Relaxed point defects in KInGe4Se6S4 (C2221)

Each is one defect in a periodic cell, named by the atoms that it adds and removes. Nearby atoms may have rearranged, and its site needn't be the most stable one. Unless it was free, the lattice is the bulk crystal's, which may come from another functional.

S in place of one K atom (Ge16In4K3S17Se24, charge +2, atomic moments summing to 0.6 μB), relaxed in r2SCAN+rVV10:
64
Lattice="12.2817 0 0 0 -14.2094 0 6.1409 -7.1047 -10.7052" pbc="T T T"
Se 13.224 -7.101 -10.667
Ge 17.803 -15.922 -10.456
Ge 11.749 -8.911 -10.352
Se 6.886 -17.85 -10.32
Se 13.17 -10.736 -10.142
S 10.383 -19.185 -9.251
S 16.639 -12.015 -9.198
Se 10.395 -13.491 -9.064
Ge 9.251 -6.869 -9.148
Ge 15.396 -13.838 -8.95
Se 16.835 -6.668 -8.832
S 16.524 -15.767 -8.636
S 10.356 -8.706 -8.604
In 6.125 -18.632 -8.054
K 12.215 -16.357 -8.061
In 12.28 -11.985 -8.034
S 6.158 -7.979 -8.021
S 8.016 -15.747 -7.485
S 14.222 -8.741 -7.434
Se 7.737 -6.618 -7.238
Ge 9.144 -13.82 -7.141
Se 14.115 -13.569 -7.039
S 7.909 -11.995 -6.863
Ge 15.325 -6.897 -6.91
S 14.195 -5.001 -6.824
Se 11.413 -10.75 -5.907
Se 5.368 -17.847 -5.786
Ge 6.751 -15.929 -5.657
Ge 12.832 -8.925 -5.682
Se 10.693 -14.256 -5.379
Se 11.364 -7.107 -5.364
Se 5.237 -14.173 -5.317
Se 4.562 -7.214 -5.134
Ge 6.789 -12.415 -4.973
Ge 12.894 -5.365 -4.99
Se 11.543 -3.474 -4.934
Se 5.311 -10.601 -4.747
S 7.937 -16.4 -3.822
Se 14.234 -15.007 -3.839
S 13.984 -9.334 -3.794
Se 7.894 -7.81 -3.717
Ge 9.194 -14.577 -3.556
Ge 2.94 -7.526 -3.408
S 8.109 -12.656 -3.183
S 1.915 -5.547 -3.176
K 12.284 -12.129 -2.861
In 12.346 -2.277 -2.767
In 6.107 -9.367 -2.578
K 6.126 -4.994 -2.495
S 4.262 -12.658 -2.173
S 10.313 -5.518 -2.186
Ge 3.216 -14.626 -1.939
Ge 9.224 -7.443 -1.85
Se 10.508 -14.951 -1.678
S 10.49 -9.261 -1.601
Se 4.204 -7.905 -1.506
S 4.456 -2.217 -1.534
Se 0.818 -3.479 -0.571
Ge 5.565 -12.461 -0.36
Se 6.93 -10.581 -0.429
Ge 11.628 -5.298 -0.387
Se 1.599 -14.302 -0.218
Se 0.897 -7.059 -0.062
Se 7.729 -7.133 -0.028

S in place of one K atom (Ge16In4K3S17Se24, charge -2, atomic moments summing to 0.6 μB), loosely relaxed in r2SCAN+rVV10:
64
Lattice="12.2817 0 0 0 -14.2094 0 6.1409 -7.1047 -10.7052" pbc="T T T"
Se 13.693 -14.336 -10.699
Se 6.933 -14.123 -10.469
Se 6.885 -17.834 -10.258
Ge 17.753 -15.975 -10.278
Ge 11.723 -8.909 -10.337
Se 13.118 -10.768 -10.162
S 10.522 -19.167 -9.3
Se 10.428 -13.549 -9.054
Se 16.496 -6.229 -9.066
Ge 15.421 -13.841 -8.979
Ge 9.244 -6.757 -8.936
S 16.883 -11.635 -8.818
S 16.336 -15.926 -8.581
S 10.409 -8.634 -8.553
In 6.151 -19.015 -8.04
K 12.177 -16.423 -8.036
In 12.283 -12.055 -8.031
S 6.104 -10.358 -8.026
S 8.268 -15.921 -7.495
S 14.162 -8.602 -7.52
S 7.624 -11.562 -7.258
Ge 9.118 -13.8 -7.077
Ge 15.31 -6.711 -7.141
Se 14.086 -13.641 -7.03
Se 8.031 -6.308 -7.024
S 14.029 -4.913 -6.779
Se 11.504 -10.771 -5.881
Se 5.445 -17.84 -5.81
Ge 6.843 -15.969 -5.804
Ge 12.862 -8.882 -5.728
Se 5.37 -14.122 -5.622
Se 10.89 -14.308 -5.38
Se 4.57 -7.096 -5.38
Se 11.336 -7.146 -5.269
Ge 6.786 -12.263 -5.222
Ge 12.835 -5.364 -4.935
Se 11.425 -3.512 -4.828
Se 5.223 -10.612 -4.672
S 14.1 -9.326 -3.901
S 7.908 -16.219 -3.835
Se 14.146 -14.937 -3.699
Ge 9.281 -14.469 -3.673
Se 7.996 -7.751 -3.697
Ge 3.042 -7.479 -3.602
S 8.23 -12.475 -3.505
S 1.868 -5.63 -3.148
K 12.328 -12.057 -2.738
In 6.183 -9.351 -2.653
In 12.232 -2.24 -2.703
K 6.169 -4.94 -2.621
S 4.28 -12.783 -2.227
S 10.196 -5.401 -1.862
Ge 3.115 -14.635 -1.77
Se 10.43 -14.827 -1.672
Se 4.294 -7.791 -1.671
Ge 9.156 -7.4 -1.706
S 10.538 -9.142 -1.534
S 4.34 -2.271 -1.451
Se 0.88 -3.489 -0.657
Se 6.973 -10.62 -0.516
Ge 5.586 -12.493 -0.437
Se 7.094 -14.269 -0.109
Ge 11.634 -5.175 -0.143
Se 1.58 -0.028 -0.005

S in place of one K atom (Ge16In4K3S17Se24, charge -4, atomic moments summing to 0.7 μB), loosely relaxed in r2SCAN+rVV10:
64
Lattice="12.2817 0 0 0 -14.2094 0 6.1409 -7.1047 -10.7052" pbc="T T T"
Ge 17.678 -12.232 -10.703
Ge 11.72 -8.938 -10.353
Se 6.879 -17.857 -10.267
Ge 17.708 -16.019 -10.229
Se 6.81 -14.099 -10.22
Se 13.123 -10.788 -10.164
S 10.532 -19.228 -9.309
Se 16.506 -6.212 -9.074
Ge 15.505 -13.866 -9.028
Se 10.413 -13.575 -9.015
Ge 9.239 -6.803 -8.947
S 16.843 -11.227 -8.802
S 16.186 -16.089 -8.645
S 10.405 -8.68 -8.567
S 5.997 -9.87 -8.206
In 6.158 -18.986 -8.022
K 12.062 -16.355 -7.976
In 12.309 -12.14 -8.047
S 7.543 -11.007 -7.549
S 14.16 -8.61 -7.546
S 8.363 -15.982 -7.413
Ge 15.316 -6.721 -7.162
Se 14.11 -13.696 -7.062
Ge 9.035 -13.749 -7.005
Se 8.027 -6.332 -7.037
S 14.024 -4.931 -6.796
Se 11.532 -10.815 -5.899
Se 5.468 -17.846 -5.787
Ge 6.849 -15.937 -5.798
Se 5.506 -14.018 -5.782
Ge 12.882 -8.925 -5.741
Ge 7.121 -12.153 -5.405
Se 4.591 -7.13 -5.431
Se 10.839 -14.306 -5.282
Se 11.342 -7.192 -5.296
Ge 12.83 -5.401 -4.953
Se 11.455 -3.528 -4.832
Se 5.287 -10.693 -4.636
S 14.131 -9.378 -3.93
S 7.862 -16.241 -3.793
Se 14.109 -14.926 -3.68
Se 8.04 -7.779 -3.716
Ge 3.074 -7.523 -3.647
Ge 9.258 -14.5 -3.529
S 8.273 -12.567 -3.196
S 1.856 -5.708 -3.173
K 11.936 -12.103 -2.712
In 6.189 -9.365 -2.696
In 12.28 -2.321 -2.659
K 6.359 -4.93 -2.627
S 4.304 -12.819 -2.265
Ge 3.112 -14.644 -1.772
S 10.211 -5.412 -1.845
Se 4.339 -7.733 -1.719
Ge 9.157 -7.399 -1.702
Se 10.439 -15.051 -1.57
S 10.607 -9.097 -1.561
S 4.323 -2.299 -1.457
Se 0.982 -3.659 -0.711
Ge 5.599 -12.51 -0.468
Se 6.865 -10.55 -0.45
Se 7.097 -0.091 -0.125
Se 7.535 -7.263 -0.022
Se 1.569 -0.062 -0.004

S in place of one Ge atom (Ge15In4K4S17Se24, charge +2), loosely relaxed in r2SCAN+rVV10:
64
Lattice="12.2817 0 0 0 -14.2094 0 6.1409 -7.1047 -10.7052" pbc="T T T"
Se 7.019 -14.169 -10.683
Se 13.87 -14.37 -10.584
Se 7.677 -7.068 -10.632
Ge 17.82 -15.95 -10.355
Se 13.376 -10.688 -10.319
Se 12.979 -7.018 -10.287
Se 7.031 -17.723 -10.212
Ge 11.753 -9.032 -10.113
S 10.103 -18.878 -9.486
Se 10.377 -13.534 -9.167
S 16.584 -12.084 -9.129
S 9.283 -6.506 -9.098
Se 16.653 -6.288 -9.052
Ge 15.449 -13.973 -8.828
S 16.594 -15.845 -8.489
In 12.505 -12.247 -8.479
S 10.38 -9.29 -8.272
In 6.154 -18.88 -8.083
K 5.991 -9.329 -7.976
K 12.091 -16.411 -7.909
S 14.37 -8.548 -7.605
S 8.244 -15.717 -7.459
Se 8.141 -6.284 -7.242
Ge 9.262 -13.753 -7.124
Ge 15.388 -6.597 -7.14
Se 14.092 -13.614 -6.964
S 7.956 -11.972 -6.831
S 14.129 -4.79 -6.824
Se 11.372 -10.464 -6.721
Ge 12.918 -8.726 -5.943
Se 5.617 -17.903 -5.769
Ge 6.924 -15.963 -5.671
Se 11.358 -7.019 -5.615
Se 5.335 -14.264 -5.349
Se 10.824 -13.98 -5.323
Se 4.541 -7.066 -5.303
Ge 6.773 -12.441 -4.971
Ge 12.867 -5.288 -5.035
Se 5.298 -10.645 -4.821
Se 11.38 -3.511 -4.809
S 13.943 -9.385 -4.078
S 8.131 -16.323 -3.818
Se 14.17 -15.086 -3.622
Se 7.894 -7.765 -3.631
Ge 2.925 -7.557 -3.615
Ge 9.273 -14.436 -3.538
S 8.072 -12.593 -3.153
S 14.07 -5.677 -3.201
In 6.07 -9.393 -2.681
In 12.206 -2.322 -2.65
K 5.989 -4.967 -2.577
K 12.36 -11.999 -2.52
S 4.205 -12.818 -2.22
S 10.279 -5.556 -2.099
Ge 3.107 -14.692 -1.709
Se 4.08 -8.02 -1.665
Ge 9.212 -7.479 -1.745
Se 10.511 -14.82 -1.611
S 10.448 -9.314 -1.47
S 4.267 -2.305 -1.165
Se 6.808 -10.565 -0.451
Se 0.714 -3.475 -0.464
Ge 5.45 -12.44 -0.424
Ge 11.61 -5.338 -0.314

S in place of one Ge atom (Ge15In4K4S17Se24, charge +1, atomic moments summing to 0.7 μB), loosely relaxed in r2SCAN+rVV10:
64
Lattice="12.2817 0 0 0 -14.2094 0 6.1409 -7.1047 -10.7052" pbc="T T T"
Se 13.868 -14.362 -10.618
Se 13.046 -7.029 -10.411
Ge 17.832 -16.017 -10.348
Se 13.352 -10.671 -10.286
Se 7.053 -17.781 -10.165
Ge 11.745 -8.983 -10.132
S 10.39 -18.803 -9.209
Se 10.358 -13.519 -9.187
S 16.607 -12.107 -9.167
S 9.337 -6.356 -8.97
Se 16.668 -6.316 -9.038
Ge 15.439 -13.968 -8.861
S 16.566 -15.852 -8.508
In 12.468 -12.22 -8.451
S 10.445 -9.118 -8.217
K 6.191 -9.261 -8.055
In 6.216 -18.967 -8.024
K 12.188 -16.366 -7.921
S 14.35 -8.553 -7.579
S 8.164 -15.703 -7.483
Ge 9.21 -13.754 -7.163
Ge 15.388 -6.61 -7.138
Se 8.213 -6.216 -7.098
Se 14.091 -13.6 -6.984
S 7.898 -11.978 -6.88
S 14.128 -4.801 -6.83
Se 11.344 -10.442 -6.703
Ge 12.914 -8.731 -5.907
Se 5.509 -17.873 -5.787
Ge 6.837 -15.956 -5.699
Se 11.365 -7.02 -5.55
Se 10.77 -13.981 -5.373
Se 5.263 -14.247 -5.34
Se 4.544 -7.067 -5.299
Ge 6.71 -12.429 -5.014
Ge 12.874 -5.274 -5.027
Se 5.257 -10.618 -4.869
Se 11.384 -3.5 -4.828
S 13.942 -9.367 -4.034
S 8.073 -16.313 -3.867
Se 14.274 -15.181 -3.669
Se 7.901 -7.821 -3.657
Ge 9.223 -14.431 -3.586
Ge 2.931 -7.535 -3.607
S 8.027 -12.583 -3.217
S 14.095 -5.641 -3.195
In 6.055 -9.426 -2.705
In 12.222 -2.255 -2.684
K 6.053 -4.934 -2.594
K 12.6 -12.128 -2.461
S 10.275 -5.628 -2.133
S 4.071 -12.788 -2.041
Ge 9.214 -7.55 -1.763
Se 10.487 -14.765 -1.681
Se 4.108 -7.998 -1.672
Ge 2.984 -14.727 -1.61
S 10.452 -9.382 -1.464
S 4.285 -2.298 -1.181
Se 6.855 -10.584 -0.507
Se 0.665 -3.488 -0.505
Ge 11.615 -5.379 -0.362
Ge 5.432 -12.411 -0.324
Se 0.868 -7.119 -0.017
Se 1.298 -0.165 -0.028

S in place of one In atom (Ge16In3K4S17Se24, charge +1), relaxed in r2SCAN+rVV10:
64
Lattice="12.2817 0 0 0 -14.2094 0 6.1409 -7.1047 -10.7052" pbc="T T T"
Se 13.101 -21.266 -10.661
Se 6.823 -18.04 -10.493
Ge 17.793 -16.115 -10.462
Ge 11.591 -8.806 -10.199
Se 13.076 -10.612 -10.042
S 10.369 -18.952 -9.364
S 16.647 -12.162 -9.173
Se 10.426 -13.598 -9.063
Ge 9.125 -6.546 -9.059
Se 16.812 -20.014 -8.89
Ge 15.406 -13.995 -8.929
S 16.498 -15.932 -8.628
S 10.205 -8.419 -8.445
K 12.262 -16.472 -8.048
In 12.295 -12.061 -8.043
K 6.101 -9.446 -8.03
S 6.181 -18.76 -7.937
S 14.401 -8.397 -7.617
S 8.066 -15.899 -7.475
Ge 9.154 -13.953 -7.154
Se 7.782 -5.975 -7.119
Se 14.106 -13.669 -7.036
Ge 15.455 -6.511 -6.99
S 7.888 -12.141 -6.89
S 14.183 -4.726 -6.689
Se 11.547 -10.623 -6.024
Ge 13 -8.79 -5.873
Ge 6.781 -16.065 -5.646
Se 5.458 -3.818 -5.634
Se 11.473 -7.053 -5.408
Se 5.223 -14.334 -5.349
Se 10.688 -14.233 -5.349
Se 4.682 -7.071 -5.271
Ge 6.71 -12.528 -5.018
Se 5.338 -10.648 -4.886
Ge 12.922 -5.279 -4.902
Se 11.462 -3.474 -4.777
S 14.143 -9.301 -4.015
S 7.979 -16.438 -3.784
Se 14.108 -15.037 -3.677
Se 7.941 -7.724 -3.743
Ge 9.173 -14.576 -3.53
Ge 3.062 -7.488 -3.543
S 8.028 -12.688 -3.222
S 1.977 -5.577 -3.136
K 12.274 -12.037 -2.964
In 6.168 -9.396 -2.751
In 12.229 -2.299 -2.586
K 6.174 -4.941 -2.369
S 4.171 -12.715 -2.219
S 10.376 -5.582 -2.142
Ge 3.077 -14.615 -1.786
Ge 9.241 -7.476 -1.833
Se 10.441 -14.848 -1.601
S 10.426 -9.338 -1.613
Se 4.297 -7.93 -1.64
S 4.283 -2.225 -1.337
Se 6.956 -10.596 -0.581
Se 0.773 -3.546 -0.454
Ge 5.494 -12.397 -0.448
Ge 11.692 -5.439 -0.34
Se 1.464 -14.2 -0.059
Se 0.893 -7.237 -0.031
Se 7.72 -7.14 -0.019

Se in place of one K atom (Ge16In4K3S16Se25, charge +1), relaxed in r2SCAN+rVV10:
64
Lattice="12.2817 0 0 0 -14.2094 0 6.1409 -7.1047 -10.7052" pbc="T T T"
Se 13.929 -14.182 -10.678
Se 7.639 -7.18 -10.678
Se 13.117 -7.108 -10.692
Ge 17.875 -15.996 -10.312
Ge 11.682 -8.919 -10.31
Se 13.069 -10.773 -10.219
Se 7.014 -17.839 -10.129
Se 6.585 -9.137 -9.817
S 16.714 -11.91 -9.227
S 10.394 -19.223 -9.078
Se 16.565 -6.339 -9.093
Se 10.428 -13.489 -8.993
Ge 15.477 -13.771 -8.918
Ge 9.251 -6.876 -8.724
S 10.284 -8.828 -8.568
S 16.603 -15.664 -8.508
In 6.124 -19.061 -7.988
K 12.403 -16.299 -8.014
In 12.292 -11.94 -8.014
S 8.053 -15.72 -7.454
S 14.238 -8.721 -7.492
Ge 15.344 -6.802 -7.176
Ge 9.142 -13.798 -7.079
Se 14.218 -13.413 -7.013
Se 7.837 -6.576 -6.953
S 14.058 -4.985 -6.937
S 7.916 -11.978 -6.789
Se 5.332 -17.831 -5.845
Se 11.531 -10.76 -5.831
Ge 6.714 -15.959 -5.685
Ge 12.918 -8.893 -5.704
Se 11.366 -7.146 -5.39
Se 5.229 -14.185 -5.254
Se 10.679 -14.188 -5.283
Se 4.549 -7.109 -5.346
Ge 12.844 -5.349 -5.099
Se 11.398 -3.513 -5.015
Ge 6.74 -12.402 -4.924
Se 5.296 -10.589 -4.751
S 7.913 -16.414 -3.834
Se 14.101 -14.896 -3.768
S 14.055 -9.215 -3.789
Se 8.017 -7.886 -3.669
Ge 3.024 -7.391 -3.551
Ge 9.137 -14.59 -3.513
S 1.897 -5.447 -3.293
S 8.057 -12.672 -3.117
In 12.165 -2.247 -2.917
K 12.113 -11.998 -2.692
K 6.251 -4.973 -2.742
In 6.079 -9.353 -2.633
S 10.423 -5.593 -2.156
Ge 3.129 -14.712 -1.887
S 3.941 -12.656 -1.942
Ge 9.278 -7.504 -1.776
Se 10.42 -15.048 -1.604
Se 4.298 -7.685 -1.632
S 4.343 -2.282 -1.487
S 10.513 -9.324 -1.436
Se 1.06 -3.626 -0.822
Se 6.787 -10.567 -0.421
Ge 5.442 -12.457 -0.253
Ge 11.69 -5.41 -0.337
Se 0.977 -7.117 -0.008

Se in place of one K atom (Ge16In4K3S16Se25, charge -1), loosely relaxed in r2SCAN+rVV10:
64
Lattice="12.2817 0 0 0 -14.2094 0 6.1409 -7.1047 -10.7052" pbc="T T T"
Se 13.839 -14.205 -10.666
Se 6.994 -14.175 -10.609
Ge 11.696 -8.849 -10.413
Ge 17.782 -15.97 -10.337
Se 6.865 -17.852 -10.236
Se 13.053 -10.737 -10.234
S 10.511 -19.101 -9.346
Se 10.518 -13.688 -9.079
S 16.617 -12.007 -9.103
Ge 9.268 -6.719 -9.01
Se 16.535 -6.409 -9.023
Ge 15.386 -13.832 -8.886
S 16.45 -15.778 -8.55
S 10.376 -8.624 -8.633
In 6.117 -19.095 -8.059
K 12.413 -16.49 -8.055
In 12.244 -11.97 -8.075
S 8.145 -15.934 -7.513
S 14.165 -8.669 -7.493
Ge 9.207 -13.989 -7.184
S 8.029 -12.113 -7.085
Ge 15.308 -6.788 -7.099
Se 8.086 -6.284 -7.082
Se 14.072 -13.524 -7
S 14.043 -4.956 -6.806
Se 6.761 -9.122 -6.54
Se 5.366 -17.889 -5.855
Se 11.419 -10.747 -5.928
Ge 6.774 -16.04 -5.755
Ge 12.804 -8.881 -5.741
Se 5.302 -14.215 -5.492
Se 10.753 -14.276 -5.387
Se 11.304 -7.1 -5.379
Ge 6.862 -12.471 -5.224
Se 5.474 -10.501 -5.165
Se 4.434 -7.079 -5.211
Ge 12.816 -5.343 -4.968
Se 11.472 -3.448 -4.844
S 7.925 -16.371 -3.854
S 13.965 -9.312 -3.858
Se 7.989 -7.755 -3.75
Se 14.091 -14.906 -3.739
Ge 9.202 -14.566 -3.605
Ge 2.871 -7.451 -3.494
S 8.112 -12.623 -3.372
S 14.011 -5.571 -3.089
In 6.127 -9.335 -2.778
K 12.181 -12.003 -2.711
K 6.123 -4.969 -2.688
In 12.276 -2.281 -2.648
S 4.274 -12.62 -2.274
S 10.314 -5.516 -2.072
Ge 3.134 -14.524 -1.883
Ge 9.192 -7.429 -1.777
Se 10.428 -14.883 -1.662
Se 4.2 -7.926 -1.645
S 4.375 -2.145 -1.582
S 10.464 -9.242 -1.506
Se 6.99 -10.553 -0.611
Ge 5.592 -12.408 -0.472
Se 0.707 -3.379 -0.412
Ge 11.643 -5.272 -0.278
Se 1.615 -14.182 -0.1
Se 7.079 -14.194 -0.09

Se in place of one K atom (Ge16In4K3S16Se25, charge -3), loosely relaxed in r2SCAN+rVV10:
64
Lattice="12.2817 0 0 0 -14.2094 0 6.1409 -7.1047 -10.7052" pbc="T T T"
Se 7.696 -7.148 -10.691
Se 6.875 -14.114 -10.352
Se 6.874 -17.848 -10.261
Ge 17.722 -15.995 -10.257
Ge 11.7 -8.93 -10.342
Se 13.097 -10.782 -10.172
S 10.509 -19.195 -9.268
Se 16.511 -6.26 -9.079
Ge 15.49 -13.801 -9.045
Se 10.404 -13.564 -9.025
Ge 9.224 -6.782 -8.925
S 16.916 -11.416 -8.797
S 16.245 -15.993 -8.627
S 10.388 -8.662 -8.554
In 6.144 -19.01 -8.039
K 12.167 -16.355 -8.025
In 12.292 -12.111 -8.041
Se 6.148 -9.908 -8.039
S 8.348 -15.976 -7.452
S 14.169 -8.633 -7.53
S 7.658 -11.385 -7.265
Ge 15.318 -6.742 -7.158
Se 14.117 -13.653 -7.068
Ge 9.074 -13.771 -7.021
Se 8.004 -6.342 -7.015
S 14.033 -4.949 -6.794
Se 11.509 -10.8 -5.893
Se 5.453 -17.85 -5.806
Ge 6.867 -15.984 -5.822
Se 5.429 -14.102 -5.73
Ge 12.871 -8.922 -5.735
Se 4.58 -7.125 -5.403
Se 10.909 -14.318 -5.339
Ge 6.847 -12.235 -5.304
Se 11.349 -7.177 -5.284
Ge 12.84 -5.388 -4.943
Se 11.456 -3.516 -4.86
Se 5.225 -10.665 -4.619
S 14.116 -9.363 -3.916
S 7.877 -16.211 -3.818
Se 14.109 -14.9 -3.677
Ge 9.277 -14.475 -3.666
Se 8.028 -7.775 -3.711
Ge 3.058 -7.511 -3.623
S 8.207 -12.493 -3.496
S 1.871 -5.676 -3.159
K 12.197 -12.062 -2.744
In 6.205 -9.35 -2.65
In 12.216 -2.255 -2.7
K 6.262 -4.961 -2.605
S 4.267 -12.797 -2.21
S 10.228 -5.407 -1.857
Ge 3.088 -14.637 -1.751
Se 4.313 -7.775 -1.69
Ge 9.167 -7.394 -1.704
Se 10.398 -14.877 -1.647
S 10.572 -9.127 -1.557
S 4.317 -2.278 -1.455
Se 0.929 -3.571 -0.734
Se 6.925 -10.603 -0.471
Ge 5.57 -12.5 -0.418
Ge 11.592 -5.145 -0.053
Se 7.073 -0.073 -0.092
Se 7.537 -7.244 -0.031

Se in place of one K atom (Ge16In4K3S16Se25, charge -2, atomic moments summing to 0.6 μB), loosely relaxed in r2SCAN+rVV10:
64
Lattice="12.2817 0 0 0 -14.2094 0 6.1409 -7.1047 -10.7052" pbc="T T T"
Se 7.702 -7.147 -10.703
Se 6.963 -14.121 -10.522
Ge 17.781 -15.963 -10.281
Ge 11.703 -8.918 -10.345
Se 6.904 -17.831 -10.241
Se 13.101 -10.774 -10.178
S 10.505 -19.192 -9.251
Se 16.517 -6.272 -9.077
Ge 15.443 -13.802 -8.997
Se 10.419 -13.53 -9.049
S 16.868 -11.689 -8.873
Ge 9.222 -6.787 -8.924
S 16.371 -15.88 -8.581
S 10.387 -8.667 -8.559
In 6.147 -19.027 -8.04
K 12.187 -16.393 -8.042
In 12.291 -12.046 -8.032
Se 6.164 -10.173 -8.019
S 8.218 -15.881 -7.503
S 14.173 -8.635 -7.52
Ge 15.321 -6.742 -7.156
Ge 9.101 -13.782 -7.089
S 7.722 -11.555 -7.136
Se 14.101 -13.628 -7.048
Se 7.996 -6.359 -7.014
S 14.044 -4.935 -6.822
Se 11.515 -10.778 -5.871
Se 5.42 -17.839 -5.824
Ge 6.806 -15.959 -5.801
Ge 12.872 -8.89 -5.725
Se 5.348 -14.107 -5.586
Se 10.846 -14.283 -5.375
Se 4.584 -7.115 -5.393
Se 11.347 -7.146 -5.291
Ge 6.773 -12.259 -5.163
Ge 12.849 -5.362 -4.974
Se 11.446 -3.502 -4.879
Se 5.208 -10.612 -4.623
S 14.104 -9.318 -3.89
S 7.891 -16.244 -3.848
Se 14.137 -14.904 -3.703
Ge 9.253 -14.488 -3.653
Se 8.004 -7.791 -3.702
Ge 3.05 -7.47 -3.613
S 8.202 -12.504 -3.438
S 1.883 -5.611 -3.186
K 12.289 -12.051 -2.708
In 12.24 -2.25 -2.738
In 6.179 -9.344 -2.615
K 6.204 -4.942 -2.643
S 4.261 -12.766 -2.189
S 10.225 -5.43 -1.915
Ge 3.099 -14.627 -1.764
Se 10.423 -14.875 -1.674
Se 4.298 -7.753 -1.674
Ge 9.176 -7.418 -1.723
S 10.548 -9.165 -1.524
S 4.331 -2.262 -1.47
Se 0.886 -3.495 -0.694
Se 6.944 -10.611 -0.469
Ge 5.568 -12.494 -0.397
Ge 11.643 -5.185 -0.181
Se 7.078 -0.063 -0.088
Se 7.577 -7.222 -0.01

Se in place of one K atom (Ge16In4K3S16Se25, charge -4, atomic moments summing to 0.7 μB), loosely relaxed in r2SCAN+rVV10:
64
Lattice="12.2817 0 0 0 -14.2094 0 6.1409 -7.1047 -10.7052" pbc="T T T"
Ge 11.719 -8.94 -10.355
Se 6.89 -17.846 -10.256
Ge 17.719 -16.003 -10.231
Se 6.824 -14.081 -10.242
Se 13.118 -10.788 -10.17
S 10.518 -19.246 -9.269
Se 16.52 -6.241 -9.089
Ge 15.519 -13.868 -9.022
Se 10.408 -13.571 -9.008
Ge 9.231 -6.835 -8.957
S 16.799 -11.228 -8.898
S 16.219 -16.09 -8.632
S 10.391 -8.714 -8.577
Se 5.971 -9.682 -8.203
In 6.156 -18.995 -8.024
K 12.062 -16.355 -7.977
In 12.305 -12.142 -8.049
S 7.584 -10.965 -7.46
S 14.166 -8.623 -7.544
S 8.348 -15.988 -7.406
Ge 15.322 -6.732 -7.175
Se 14.114 -13.689 -7.067
Se 7.989 -6.407 -7.058
Ge 9.02 -13.749 -7.001
S 14.024 -4.945 -6.824
Se 11.518 -10.811 -5.906
Se 5.469 -17.853 -5.79
Ge 6.842 -15.93 -5.789
Se 5.494 -14.016 -5.772
Ge 12.876 -8.931 -5.748
Ge 7.104 -12.131 -5.37
Se 4.579 -7.133 -5.426
Se 10.827 -14.306 -5.27
Se 11.337 -7.191 -5.331
Ge 12.826 -5.404 -4.981
Se 11.447 -3.537 -4.853
Se 5.279 -10.664 -4.624
S 14.114 -9.382 -3.927
S 7.856 -16.247 -3.785
Se 14.121 -14.927 -3.687
Se 8.044 -7.78 -3.702
Ge 3.064 -7.534 -3.646
Ge 9.248 -14.5 -3.517
S 1.851 -5.71 -3.202
S 8.299 -12.562 -3.142
K 11.923 -12.093 -2.705
In 6.196 -9.371 -2.669
In 12.282 -2.328 -2.684
K 6.354 -4.93 -2.633
S 4.315 -12.816 -2.232
S 10.233 -5.419 -1.876
Ge 3.122 -14.647 -1.78
Se 4.323 -7.744 -1.715
Ge 9.173 -7.397 -1.695
Se 10.441 -15.085 -1.57
S 10.606 -9.11 -1.552
S 4.345 -2.296 -1.479
Se 1.024 -3.652 -0.737
Ge 5.596 -12.523 -0.425
Se 6.864 -10.566 -0.425
Se 7.105 -0.091 -0.079
Se 7.546 -7.257 -0.021
Ge 11.57 -5.103 -0.044
Se 1.569 -0.06 -0.028

Se in place of one In atom (Ge16In3K4S16Se25, charge +1), relaxed in r2SCAN+rVV10:
64
Lattice="12.2817 0 0 0 -14.2094 0 6.1409 -7.1047 -10.7052" pbc="T T T"
Se 13.146 -21.291 -10.696
Se 6.842 -18.03 -10.516
Ge 17.82 -16.082 -10.487
Ge 11.63 -8.829 -10.237
Se 13.088 -10.65 -10.057
S 10.439 -19.009 -9.315
S 16.647 -12.148 -9.185
Se 10.411 -13.603 -9.051
Ge 9.184 -6.597 -9.024
Se 16.724 -20.137 -8.944
Ge 15.412 -13.982 -8.928
S 16.525 -15.916 -8.652
S 10.263 -8.48 -8.468
Se 6.173 -18.723 -7.995
K 12.243 -16.456 -8.041
In 12.29 -12.065 -8.035
K 6.098 -9.442 -8.022
S 14.345 -8.458 -7.594
S 8.021 -15.89 -7.443
Ge 9.132 -13.952 -7.145
Se 7.856 -6.037 -7.091
Se 14.113 -13.673 -7.029
Ge 15.399 -6.563 -7.02
S 7.887 -12.125 -6.88
S 14.127 -4.777 -6.736
Se 11.529 -10.659 -5.995
Ge 12.964 -8.816 -5.835
Ge 6.742 -16.056 -5.6
Se 5.437 -3.808 -5.571
Se 10.675 -14.24 -5.353
Se 11.438 -7.075 -5.378
Se 5.21 -14.299 -5.321
Se 4.642 -7.07 -5.29
Ge 6.707 -12.501 -5.005
Se 5.338 -10.618 -4.869
Ge 12.893 -5.288 -4.921
Se 11.466 -3.457 -4.791
S 14.126 -9.295 -3.98
Se 7.925 -7.719 -3.757
S 7.959 -16.412 -3.749
Se 14.133 -15.003 -3.697
Ge 9.172 -14.563 -3.521
Ge 3.043 -7.472 -3.547
S 8.04 -12.662 -3.218
S 1.953 -5.559 -3.157
K 12.248 -12.047 -2.944
In 6.158 -9.378 -2.726
In 12.259 -2.273 -2.614
K 6.174 -4.946 -2.392
S 4.192 -12.692 -2.192
S 10.369 -5.561 -2.148
Ge 9.242 -7.466 -1.86
Ge 3.098 -14.599 -1.793
Se 10.464 -14.838 -1.608
S 10.465 -9.308 -1.642
Se 4.281 -7.9 -1.639
S 4.304 -2.213 -1.373
Se 6.956 -10.576 -0.556
Se 0.772 -3.516 -0.466
Ge 5.531 -12.411 -0.428
Ge 11.694 -5.41 -0.353
Se 1.513 -14.196 -0.042
Se 0.915 -7.2 -0.047
Se 7.745 -7.151 -0.027
